Relaxed structures from a DFT study of interstitial H near the interface of Al2O3 on 4H-SiC(0001)

They can include metastable forms and reference structures, such as a clean host or a free molecule. Learned potentials proposed many of the starting structures, and made any amorphous part.

A periodic cell (Al50C75H5O81Si75, charge +1), relaxed in HSE06:
286
Lattice="11.0974 0 0 -0.4268 11.0892 0 0.2194 0.2714 24.2736" pbc="T T T"
C 8.16 0.788 0.134
C 10.309 3.074 0.235
C 7.297 3.737 0.227
C 4.265 4.43 0.191
C 6.469 6.647 0.238
C 0.422 8.2 0.217
C 5.57 9.619 0.194
C 0.041 0.082 0.297
C 5.157 1.51 0.329
C 3.414 7.507 0.287
C 8.664 8.904 0.259
C 2.572 10.47 0.284
C 2.199 2.329 0.382
C 1.274 5.227 0.378
C 9.444 5.97 0.439
Si 6.468 0.257 0.815
Si 8.59 2.512 0.803
Si 4.723 6.183 0.779
Si 6.879 8.393 0.801
Si 0.443 1.832 0.892
Si 5.59 3.262 0.857
Si 7.715 5.44 0.915
Si 1.687 7.006 0.877
Si 3.904 9.201 0.913
Si 0.858 9.891 0.894
Si 8.985 10.673 0.864
Si 3.473 1.064 0.996
Si 2.619 4.047 1.013
Si 9.898 7.692 0.996
Si 10.69 4.732 1.066
C 6.453 0.29 2.735
C 8.584 2.514 2.736
C 4.72 6.218 2.717
C 6.891 8.431 2.722
C 3.457 1.052 2.84
C 0.476 1.796 2.788
C 5.587 3.262 2.762
C 7.716 5.463 2.8
C 1.734 6.96 2.784
C 3.874 9.198 2.787
C 0.899 9.918 2.786
C 9.007 10.661 2.763
C 2.602 4.018 2.86
C 10.702 4.733 2.897
C 9.866 7.699 2.852
Si 1.74 0.551 3.425
Si 9.854 1.296 3.399
Si 6.877 2.022 3.371
Si 3.897 2.783 3.443
Si 8.98 4.227 3.44
Si 6.002 4.989 3.395
Si 3.031 5.753 3.422
Si 8.145 7.197 3.411
Si 5.17 7.941 3.362
Si 2.17 8.684 3.416
Si 10.284 9.435 3.422
Si 7.301 10.156 3.38
Si 4.328 10.904 3.419
Si 0.895 3.503 3.469
Si 0.045 6.471 3.466
C 1.745 0.55 5.316
C 9.856 1.298 5.302
C 6.868 2.027 5.282
C 3.888 2.773 5.328
C 0.898 3.504 5.346
C 8.992 4.24 5.328
C 6.005 4.992 5.296
C 3.03 5.737 5.317
C 0.043 6.466 5.343
C 8.144 7.204 5.305
C 5.162 7.943 5.275
C 2.172 8.68 5.31
C 10.284 9.434 5.311
C 7.296 10.158 5.283
C 4.312 10.902 5.307
Si 6.446 0.302 5.91
Si 3.456 1.043 5.929
Si 0.467 1.778 5.942
Si 8.566 2.518 5.93
Si 5.6 3.266 5.924
Si 2.607 4.008 5.945
Si 10.706 4.737 5.949
Si 7.713 5.481 5.925
Si 4.736 6.225 5.925
Si 1.749 6.958 5.948
Si 9.853 7.705 5.925
Si 6.865 8.437 5.91
Si 3.882 9.173 5.918
Si 0.896 9.913 5.933
Si 8.999 10.661 5.917
C 6.436 0.3 7.799
C 3.455 1.044 7.817
C 0.471 1.776 7.829
C 8.561 2.52 7.824
C 5.603 3.27 7.818
C 2.606 4.003 7.835
C 10.706 4.735 7.834
C 7.721 5.489 7.814
C 4.736 6.224 7.82
C 1.746 6.947 7.835
C 9.855 7.706 7.807
C 6.861 8.44 7.803
C 3.873 9.174 7.815
C 0.898 9.904 7.821
C 8.997 10.663 7.807
Si 8.13 0.792 8.437
Si 5.167 1.542 8.426
Si 10.273 3.001 8.44
Si 4.318 4.495 8.446
Si 9.428 5.987 8.441
Si 6.443 6.714 8.439
Si 0.465 8.177 8.45
Si 8.573 8.936 8.419
Si 5.578 9.667 8.429
Si 10.715 11.133 8.436
Si 2.184 2.276 8.453
Si 7.304 3.778 8.463
Si 1.317 5.222 8.469
Si 3.45 7.449 8.452
Si 2.598 10.414 8.452
C 8.105 0.785 10.337
C 5.169 1.552 10.305
C 10.26 2.984 10.323
C 4.323 4.489 10.347
C 9.44 6.004 10.316
C 6.444 6.722 10.341
C 0.469 8.161 10.346
C 8.566 8.942 10.31
C 5.564 9.656 10.335
C 10.718 11.115 10.324
C 2.192 2.279 10.368
C 7.316 3.808 10.39
C 1.31 5.2 10.383
C 3.436 7.442 10.35
C 2.597 10.424 10.363
Si 0.466 1.762 10.903
Si 8.548 2.505 10.911
Si 5.618 3.266 10.931
Si 10.663 4.723 10.945
Si 4.737 6.223 10.944
Si 6.86 8.443 10.864
Si 3.854 9.161 10.95
Si 8.991 10.668 10.901
Si 6.389 0.291 10.96
Si 3.481 1.065 10.963
Si 2.617 4.002 10.959
Si 7.765 5.564 11.023
Si 1.736 6.917 10.974
Si 9.851 7.717 10.95
Si 0.894 9.877 10.956
H 0.484 1.712 12.379
H 4.729 6.214 12.436
O 10.495 4.673 12.526
O 9.036 10.713 12.542
O 6.182 0.218 12.593
O 3.645 1.15 12.641
O 8.447 2.416 12.578
O 5.625 3.171 12.606
O 2.787 4.013 12.642
O 7.888 5.845 12.635
O 1.821 6.871 12.636
O 9.729 7.897 12.61
O 6.901 8.403 12.596
O 3.763 9.237 12.602
O 0.867 9.663 12.6
H 6.815 9.294 12.971
Al 4.215 10.813 13.476
Al 4.029 2.896 13.567
Al 8.191 7.375 13.591
Al 9.561 1.027 13.75
Al 9.417 4.037 13.731
Al 1.99 8.464 13.688
Al 10.18 9.43 13.687
Al 6.921 2.386 13.778
Al 2.561 5.404 13.951
O 10.361 2.577 14.159
O 10.481 11.102 14.395
O 7.949 1.021 14.605
O 5.153 1.936 14.641
O 7.768 3.789 14.577
O 8.66 8.906 14.59
O 2.71 10.125 14.586
O 3.945 4.38 14.743
O 2.873 7.069 14.732
O 0.458 8.751 14.784
O 2.046 1.661 14.892
Al 1.092 11.042 14.888
O 1.27 4.535 14.97
Al 0.733 2.783 15.094
O 9.785 5.208 15.072
O 5.165 10.422 15.112
O 7.655 6.811 15.245
Al 7.959 5.129 15.755
Al 6.664 11.192 15.796
Al 0.156 5.478 16.007
Al 3.827 9.607 16.063
Al 8.148 8.393 16.238
Al 4.727 1.4 16.261
Al 4.449 4.397 16.434
Al 2.84 7.16 16.494
O 0.979 6.888 16.634
Al 0.376 8.615 16.623
O 0.582 10.68 16.625
O 10.97 2.387 16.655
O 6.247 4.365 16.753
O 4.528 8.001 16.828
O 2.309 8.884 16.836
O 6.391 1.388 16.898
O 7.363 10.019 16.897
O 3.477 11.119 17.001
O 9.703 8.466 17.148
O 4.048 2.784 17.157
O 8.898 5.071 17.333
O 3.256 5.533 17.275
Al 0.242 0.947 17.597
Al 6.852 2.941 17.723
O 0.358 4.698 17.653
O 7.286 7.448 17.709
Al 10.048 3.566 17.775
Al 1.931 10.443 17.85
O 8.537 2.627 18.097
Al 5.624 7.782 18.217
O 1.863 1.091 18.383
Al 1.888 5.167 18.437
Al 8.635 6.483 18.375
Al 3.28 2.118 18.607
O 0.582 9.06 18.62
O 9.662 11.215 18.555
Al 7.123 10.311 18.692
O 5.544 9.483 18.892
Al 9.899 9.081 18.994
O 10.645 2.598 19.24
O 2.374 3.554 19.226
O 2.707 9.982 19.335
Al 9.149 1.45 19.412
O 6.157 3.465 19.372
O 9.815 7.245 19.428
O 7.376 0.812 19.544
O 4.604 1.184 19.488
O 5.355 6.463 19.526
O 8.186 9.299 19.618
O 1.695 6.435 19.694
Al 4.308 10.461 19.691
O 8.125 5.518 19.774
Al 1.78 8.423 19.847
Al 6.469 5.123 19.965
Al 1.008 2.841 20.143
Al 5.902 2.06 20.478
O 3.372 8.129 20.627
Al 9.425 6.296 20.937
O 10.2 9.699 20.962
O 1.513 1.367 21.06
Al 4.419 6.892 21.079
O 9.611 1.156 21.212
O 0.666 4.185 21.206
Al 1.499 5.815 21.443
Al 8.509 9.188 21.421
Al 11.147 0.26 21.509
O 1.362 9.099 21.528
O 4.502 10.324 21.452
O 4.409 2.555 21.618
O 3.415 5.47 21.618
O 11.019 6.848 21.742
O 8.273 7.401 21.721
O 7.197 2.34 21.798
O 6.44 5.148 21.795
O 5.722 7.876 21.869
O 9.238 4.7 22.026
O 7.258 10.36 21.975
Al 3.019 9.328 22.061
Al 2.976 1.44 22.151
Al 8.25 0.942 22.392
Al 7.651 3.958 22.535
Al -0.013 8.529 22.54
Al 5.744 9.594 22.503
Al 3.931 4.066 22.636
Al 6.88 6.786 22.584
Al 10.829 4.222 22.754
O 3.521 8.049 23.149
O 9.352 9.145 23.135
O 2.752 10.96 23.059
O 0.379 0.341 23.159
O 2.602 2.815 23.201
O 1.218 5.264 23.239
H 5.351 1.776 23.509
H 9.714 6.288 23.624

A periodic cell (Al50C75H5O81Si75, charge +1), relaxed in HSE06:
286
Lattice="11.0974 0 0 -0.4268 11.0892 0 0.2194 0.2714 24.2736" pbc="T T T"
C 8.167 0.792 0.127
C 10.316 3.079 0.232
C 7.304 3.741 0.218
C 4.273 4.434 0.183
C 6.475 6.652 0.23
C 0.429 8.204 0.209
C 5.575 9.622 0.188
C 0.048 0.087 0.289
C 5.165 1.515 0.323
C 3.421 7.513 0.288
C 8.67 8.908 0.255
C 2.579 10.476 0.279
C 2.206 2.333 0.375
C 1.281 5.232 0.371
C 9.452 5.975 0.432
Si 6.474 0.262 0.808
Si 8.597 2.517 0.796
Si 4.73 6.188 0.774
Si 6.885 8.398 0.795
Si 0.451 1.837 0.886
Si 5.598 3.268 0.85
Si 7.723 5.445 0.906
Si 1.694 7.012 0.872
Si 3.911 9.208 0.911
Si 0.866 9.896 0.887
Si 8.993 10.678 0.857
Si 3.481 1.07 0.989
Si 2.627 4.053 1.005
Si 9.906 7.697 0.991
Si 10.699 4.739 1.061
C 6.464 0.3 2.728
C 8.595 2.524 2.728
C 4.73 6.228 2.711
C 6.901 8.441 2.716
C 3.467 1.062 2.833
C 0.487 1.806 2.781
C 5.597 3.273 2.755
C 7.727 5.473 2.792
C 1.745 6.97 2.779
C 9.877 7.709 2.846
C 3.885 9.209 2.784
C 0.91 9.927 2.779
C 9.019 10.67 2.756
C 2.612 4.028 2.852
C 10.714 4.745 2.891
Si 1.751 0.561 3.419
Si 9.865 1.306 3.392
Si 6.888 2.034 3.362
Si 3.908 2.794 3.436
Si 8.992 4.238 3.432
Si 6.012 5.001 3.388
Si 3.041 5.764 3.416
Si 8.156 7.207 3.404
Si 5.181 7.952 3.357
Si 2.182 8.695 3.412
Si 10.296 9.445 3.416
Si 7.313 10.166 3.372
Si 4.339 10.915 3.413
Si 0.906 3.514 3.462
Si 0.057 6.483 3.462
C 1.759 0.563 5.309
C 9.869 1.311 5.295
C 6.882 2.044 5.271
C 3.901 2.788 5.322
C 0.912 3.517 5.339
C 9.007 4.256 5.319
C 6.018 5.009 5.289
C 3.042 5.752 5.311
C 0.059 6.482 5.34
C 8.159 7.219 5.298
C 5.176 7.959 5.27
C 2.188 8.696 5.308
C 10.3 9.447 5.306
C 7.312 10.174 5.274
C 4.327 10.917 5.301
Si 6.463 0.321 5.899
Si 3.469 1.057 5.923
Si 0.481 1.791 5.934
Si 8.58 2.535 5.92
Si 5.613 3.283 5.915
Si 2.62 4.024 5.938
Si 10.721 4.753 5.941
Si 7.728 5.496 5.917
Si 4.748 6.242 5.92
Si 1.766 6.975 5.947
Si 9.868 7.72 5.921
Si 6.88 8.454 5.902
Si 3.899 9.19 5.916
Si 0.911 9.927 5.93
Si 9.015 10.675 5.91
C 6.458 0.328 7.784
C 3.47 1.06 7.811
C 0.487 1.791 7.82
C 8.58 2.542 7.812
C 5.617 3.293 7.807
C 2.621 4.024 7.827
C 10.725 4.756 7.826
C 7.738 5.506 7.804
C 4.747 6.246 7.815
C 1.768 6.97 7.838
C 9.871 7.723 7.803
C 6.879 8.46 7.794
C 3.898 9.198 7.817
C 0.917 9.92 7.819
C 9.018 10.678 7.801
Si 8.155 0.814 8.421
Si 5.183 1.565 8.411
Si 2.198 2.297 8.441
Si 10.294 3.022 8.427
Si 4.332 4.517 8.439
Si 9.444 6.003 8.435
Si 6.459 6.732 8.425
Si 0.479 8.195 8.449
Si 8.588 8.952 8.415
Si 5.608 9.701 8.42
Si 10.735 11.148 8.435
Si 7.317 3.797 8.453
Si 1.334 5.244 8.466
Si 3.472 7.479 8.461
Si 2.616 10.429 8.454
C 8.145 0.814 10.316
C 5.183 1.581 10.284
C 2.207 2.304 10.349
C 10.288 3.008 10.306
C 4.334 4.517 10.342
C 9.454 6.018 10.31
C 6.46 6.743 10.314
C 0.48 8.179 10.346
C 8.582 8.957 10.311
C 5.616 9.717 10.323
C 10.743 11.129 10.327
C 7.328 3.824 10.382
C 1.329 5.23 10.382
C 3.466 7.493 10.373
C 2.616 10.439 10.372
Si 3.492 1.087 10.935
Si 0.487 1.782 10.895
Si 8.582 2.53 10.884
Si 5.624 3.291 10.929
Si 2.629 4.025 10.949
Si 10.68 4.741 10.945
Si 4.76 6.251 10.935
Si 9.859 7.729 10.946
Si 6.875 8.466 10.853
Si 9.013 10.682 10.899
Si 6.438 0.362 10.95
Si 7.775 5.579 11.011
Si 1.757 6.95 10.973
Si 3.925 9.228 10.961
Si 0.915 9.884 10.972
H 0.512 1.74 12.369
H 4.769 6.234 12.429
O 8.489 2.425 12.55
O 10.496 4.662 12.524
O 9.064 10.714 12.538
O 6.277 0.495 12.601
O 3.633 1.179 12.605
O 5.613 3.188 12.606
O 2.786 4.023 12.635
O 7.889 5.835 12.625
O 1.815 6.894 12.635
O 9.696 7.902 12.604
O 6.858 8.372 12.576
O 4.07 9.389 12.59
O 0.879 9.635 12.616
H 6.027 8.697 12.96
Al 4.017 2.879 13.545
Al 4.314 10.971 13.494
Al 8.156 7.372 13.587
Al 6.939 2.266 13.659
Al 9.397 3.988 13.704
Al 10.133 9.409 13.699
Al 9.584 0.996 13.762
Al 1.858 8.396 13.765
Al 2.554 5.359 13.97
O 10.372 2.548 14.15
O 10.491 11.064 14.406
O 7.742 3.722 14.542
O 7.978 0.987 14.607
O 5.053 1.775 14.583
O 8.632 8.883 14.602
O 2.672 10.046 14.558
O 3.94 4.33 14.749
O 2.834 7.021 14.745
O 0.37 8.653 14.799
O 2.043 1.642 14.892
Al 1.105 11.032 14.879
O 1.26 4.508 14.979
Al 0.726 2.759 15.101
O 9.765 5.154 15.061
O 5.186 10.374 15.092
O 7.633 6.773 15.233
Al 7.94 5.075 15.718
Al 6.673 11.158 15.784
Al 0.127 5.446 16.005
Al 3.814 9.562 16.008
Al 8.128 8.36 16.24
Al 4.705 1.362 16.257
Al 4.437 4.365 16.442
Al 2.826 7.124 16.508
Al 0.352 8.572 16.641
O 0.58 10.638 16.609
O 10.962 2.35 16.655
O 6.231 4.331 16.738
O 0.963 6.843 16.657
O 4.517 7.964 16.808
O 2.294 8.842 16.82
O 6.375 1.369 16.864
O 7.357 9.994 16.902
O 3.468 11.066 16.965
O 4.034 2.749 17.151
O 9.682 8.43 17.155
O 8.875 5.035 17.317
O 3.245 5.498 17.277
Al 0.24 0.903 17.582
O 0.334 4.663 17.649
Al 6.844 2.912 17.704
O 7.273 7.42 17.702
Al 10.029 3.531 17.768
Al 1.935 10.406 17.826
O 8.525 2.586 18.082
Al 5.611 7.756 18.202
O 1.861 1.052 18.363
Al 1.861 5.146 18.427
Al 8.627 6.452 18.36
Al 3.261 2.095 18.607
O 0.569 9.03 18.613
O 9.659 11.188 18.551
Al 7.11 10.282 18.691
O 5.532 9.453 18.884
Al 9.886 9.054 18.994
O 10.623 2.584 19.247
O 2.353 3.53 19.215
O 2.706 9.945 19.313
Al 9.142 1.422 19.405
O 6.151 3.442 19.356
O 9.806 7.217 19.418
O 7.36 0.787 19.537
O 4.592 1.161 19.476
O 5.345 6.442 19.514
O 8.175 9.277 19.62
O 1.688 6.415 19.683
Al 4.301 10.438 19.679
O 8.117 5.496 19.767
Al 1.77 8.406 19.844
Al 6.462 5.1 19.954
Al 0.987 2.832 20.144
Al 5.9 2.037 20.464
O 3.352 8.104 20.639
Al 9.422 6.282 20.929
O 1.511 1.356 21.048
O 10.194 9.679 20.955
Al 4.419 6.876 21.067
O 9.605 1.129 21.203
O 0.664 4.178 21.206
Al 1.503 5.805 21.435
Al 8.503 9.176 21.421
O 4.496 10.305 21.439
Al 11.148 0.241 21.501
O 1.356 9.111 21.52
O 4.409 2.542 21.605
O 3.417 5.457 21.609
O 11.022 6.844 21.731
O 8.275 7.388 21.72
O 7.198 2.329 21.787
O 6.435 5.133 21.787
O 5.72 7.861 21.856
O 9.239 4.693 22.021
O 7.251 10.347 21.973
Al 2.971 1.435 22.143
Al 3.013 9.321 22.059
Al 8.248 0.93 22.387
Al 7.652 3.948 22.525
Al -0.014 8.522 22.532
Al 5.736 9.58 22.498
Al 3.94 4.058 22.627
Al 6.878 6.774 22.577
Al 10.83 4.225 22.753
O 0.386 0.349 23.15
O 9.354 9.145 23.13
O 2.759 10.96 23.053
O 2.608 2.814 23.193
O 1.222 5.268 23.233
O 3.532 8.058 23.152
H 5.358 1.782 23.503
H 9.723 6.295 23.617

A periodic cell (Al50C75H5O81Si75, net moment 1 μB), relaxed in HSE06:
286
Lattice="11.0974 0 0 -0.4268 11.0892 0 0.2194 0.2714 24.2736" pbc="T T T"
C 8.168 0.793 0.125
C 10.316 3.079 0.224
C 7.304 3.743 0.216
C 4.273 4.435 0.181
C 6.476 6.652 0.227
C 0.427 8.205 0.207
C 5.577 9.624 0.184
C 0.047 0.086 0.289
C 5.165 1.514 0.32
C 3.42 7.513 0.277
C 8.669 8.909 0.253
C 2.579 10.476 0.274
C 2.206 2.334 0.372
C 1.281 5.232 0.367
C 9.451 5.975 0.429
Si 6.475 0.262 0.808
Si 8.597 2.517 0.794
Si 5.598 3.267 0.848
Si 4.729 6.188 0.77
Si 6.885 8.398 0.795
Si 0.45 1.837 0.884
Si 7.722 5.445 0.906
Si 1.694 7.012 0.867
Si 3.911 9.207 0.905
Si 0.865 9.896 0.886
Si 8.991 10.677 0.858
Si 3.481 1.069 0.987
Si 2.626 4.052 1.003
Si 9.905 7.697 0.989
Si 10.697 4.737 1.055
C 6.461 0.294 2.726
C 8.592 2.519 2.725
C 4.728 6.223 2.707
C 6.898 8.436 2.714
C 3.465 1.056 2.829
C 0.483 1.801 2.777
C 5.595 3.267 2.752
C 2.61 4.023 2.848
C 7.725 5.469 2.79
C 1.742 6.965 2.773
C 9.874 7.704 2.843
C 3.882 9.203 2.778
C 0.907 9.922 2.776
C 9.015 10.665 2.755
C 10.71 4.739 2.885
Si 1.748 0.555 3.417
Si 9.861 1.3 3.393
Si 6.885 2.026 3.365
Si 3.905 2.788 3.435
Si 8.989 4.232 3.432
Si 6.01 4.995 3.388
Si 3.039 5.758 3.415
Si 8.153 7.202 3.406
Si 5.178 7.946 3.357
Si 2.179 8.689 3.41
Si 10.292 9.439 3.417
Si 7.309 10.16 3.377
Si 4.337 10.909 3.413
Si 0.903 3.509 3.46
Si 0.053 6.477 3.46
C 1.754 0.555 5.304
C 9.864 1.301 5.292
C 6.877 2.029 5.272
C 3.897 2.778 5.316
C 0.906 3.509 5.334
C 9.001 4.244 5.316
C 6.014 4.996 5.285
C 3.039 5.742 5.306
C 0.052 6.471 5.334
C 8.152 7.21 5.297
C 5.172 7.948 5.267
C 2.183 8.686 5.302
C 10.293 9.438 5.303
C 7.305 10.161 5.276
C 4.322 10.906 5.298
Si 6.455 0.304 5.91
Si 3.465 1.048 5.922
Si 0.475 1.782 5.934
Si 8.575 2.521 5.924
Si 5.609 3.27 5.917
Si 2.616 4.012 5.936
Si 10.714 4.742 5.942
Si 7.723 5.486 5.921
Si 4.746 6.231 5.921
Si 1.76 6.964 5.943
Si 9.861 7.71 5.925
Si 6.873 8.441 5.915
Si 3.894 9.178 5.919
Si 0.905 9.917 5.928
Si 9.007 10.664 5.915
C 6.445 0.3 7.795
C 3.464 1.049 7.804
C 0.48 1.78 7.816
C 8.57 2.523 7.811
C 5.611 3.274 7.803
C 2.615 4.008 7.819
C 10.716 4.74 7.823
C 7.734 5.492 7.802
C 4.747 6.229 7.81
C 1.758 6.955 7.825
C 9.863 7.712 7.801
C 6.87 8.442 7.802
C 3.889 9.18 7.813
C 0.908 9.909 7.811
C 9.005 10.664 7.799
Si 8.139 0.794 8.435
Si 5.176 1.545 8.419
Si 2.192 2.281 8.442
Si 10.282 3.006 8.431
Si 4.327 4.501 8.435
Si 9.438 5.992 8.44
Si 6.458 6.715 8.45
Si 0.473 8.182 8.447
Si 8.575 8.937 8.434
Si 2.61 10.418 8.447
Si 10.722 11.136 8.43
Si 7.312 3.783 8.452
Si 1.329 5.229 8.457
Si 3.464 7.456 8.451
Si 5.595 9.667 8.455
C 8.116 0.787 10.329
C 5.176 1.558 10.289
C 10.269 2.991 10.309
C 4.328 4.494 10.329
C 9.455 6.008 10.31
C 6.464 6.71 10.333
C 3.454 7.45 10.347
C 0.481 8.169 10.339
C 8.57 8.943 10.31
C 10.726 11.122 10.311
C 2.197 2.286 10.35
C 7.323 3.805 10.367
C 1.326 5.211 10.361
C 5.584 9.66 10.36
C 2.608 10.431 10.351
Si 0.472 1.767 10.893
Si 8.554 2.508 10.892
Si 5.622 3.272 10.915
Si 2.625 4.009 10.94
Si 10.684 4.731 10.935
Si 4.762 6.226 10.936
Si 0.905 9.887 10.945
Si 8.996 10.661 10.9
Si 6.401 0.3 10.971
Si 3.488 1.073 10.95
Si 7.785 5.551 11.028
Si 1.751 6.927 10.962
Si 9.855 7.73 10.953
Si 6.873 8.427 10.992
Si 3.875 9.173 10.952
H 0.497 1.722 12.367
H 4.733 6.199 12.427
O 10.567 4.664 12.516
O 9.074 10.739 12.533
O 6.175 0.354 12.601
O 3.633 1.166 12.627
O 8.437 2.441 12.553
O 5.612 3.196 12.587
O 2.779 4.023 12.618
O 1.834 6.882 12.625
O 9.747 7.907 12.605
O 6.912 8.292 12.589
O 3.75 9.266 12.603
O 0.885 9.688 12.588
O 7.995 5.724 12.655
Al 4.02 2.903 13.544
Al 8.115 7.43 13.544
Al 4.246 10.839 13.471
Al 9.561 1.048 13.742
Al 6.908 2.363 13.741
Al 9.363 4.098 13.66
Al 2.011 8.499 13.663
Al 10.162 9.443 13.679
Al 2.546 5.418 13.927
O 10.327 2.616 14.132
O 10.469 11.121 14.406
O 7.955 1.03 14.595
O 5.142 1.948 14.625
O 7.743 3.776 14.572
O 8.701 8.9 14.611
O 2.717 10.151 14.59
O 3.915 4.37 14.721
O 2.874 7.086 14.72
O 0.479 8.795 14.77
O 2.016 1.67 14.879
Al 1.081 11.045 14.871
O 1.259 4.553 14.952
Al 0.703 2.801 15.055
O 9.769 5.217 15.051
O 5.15 10.464 15.127
O 7.631 6.817 15.236
H 5.327 6.279 15.48
Al 7.963 5.128 15.726
Al 6.678 11.185 15.771
Al 0.141 5.491 15.98
Al 3.814 9.639 16.058
Al 4.741 1.406 16.242
Al 8.154 8.391 16.218
Al 4.474 4.441 16.397
Al 2.834 7.174 16.478
O 10.959 2.402 16.637
O 0.967 6.903 16.609
Al 0.374 8.632 16.597
O 0.58 10.688 16.624
O 6.267 4.36 16.762
O 4.521 8.039 16.836
O 2.304 8.898 16.838
O 6.401 1.382 16.89
O 7.367 10.021 16.89
O 3.467 11.145 17.014
O 4.069 2.807 17.134
O 9.706 8.47 17.151
O 8.907 5.081 17.319
O 3.251 5.553 17.265
Al 0.238 0.961 17.57
O 0.358 4.713 17.637
Al 6.856 2.935 17.708
O 7.29 7.456 17.709
Al 10.047 3.58 17.756
Al 1.922 10.456 17.852
O 8.54 2.637 18.095
Al 5.629 7.797 18.208
O 1.853 1.112 18.379
Al 1.889 5.176 18.415
Al 8.643 6.489 18.359
O 9.663 11.234 18.545
Al 3.288 2.13 18.567
O 0.583 9.074 18.625
Al 7.131 10.324 18.677
O 5.553 9.495 18.894
Al 9.902 9.08 18.976
O 10.643 2.621 19.235
O 2.384 3.564 19.207
O 2.705 9.997 19.338
Al 9.156 1.467 19.402
O 6.167 3.468 19.367
O 9.818 7.251 19.422
O 7.378 0.823 19.543
O 4.604 1.197 19.48
O 5.362 6.47 19.516
O 8.196 9.316 19.612
O 1.698 6.44 19.684
Al 4.311 10.477 19.676
O 8.133 5.523 19.764
Al 1.784 8.429 19.837
Al 6.477 5.126 19.946
Al 1.02 2.843 20.118
Al 5.913 2.062 20.463
O 3.379 8.134 20.614
Al 9.429 6.301 20.924
O 10.208 9.705 20.968
O 1.517 1.374 21.054
Al 4.427 6.896 21.062
O 9.616 1.165 21.204
O 0.681 4.184 21.196
Al 1.504 5.818 21.427
Al 8.515 9.196 21.411
O 4.508 10.331 21.441
Al 11.152 0.27 21.5
O 1.37 9.096 21.522
O 4.418 2.561 21.614
O 3.423 5.477 21.609
O 11.022 6.85 21.733
O 8.278 7.408 21.711
O 7.203 2.345 21.794
O 6.449 5.154 21.783
O 5.726 7.881 21.859
O 9.247 4.703 22.016
Al 3.027 9.334 22.047
O 7.264 10.365 21.969
Al 2.984 1.447 22.137
Al 8.256 0.948 22.383
Al 7.658 3.964 22.523
Al -0.011 8.536 22.527
Al 5.748 9.6 22.493
Al 3.938 4.071 22.625
Al 6.886 6.791 22.573
Al 10.84 4.223 22.739
O 2.757 10.967 23.048
O 3.531 8.061 23.14
O 9.353 9.147 23.13
O 0.38 0.343 23.151
O 2.608 2.82 23.191
O 1.226 5.269 23.227
H 5.36 1.781 23.501
H 9.722 6.294 23.614
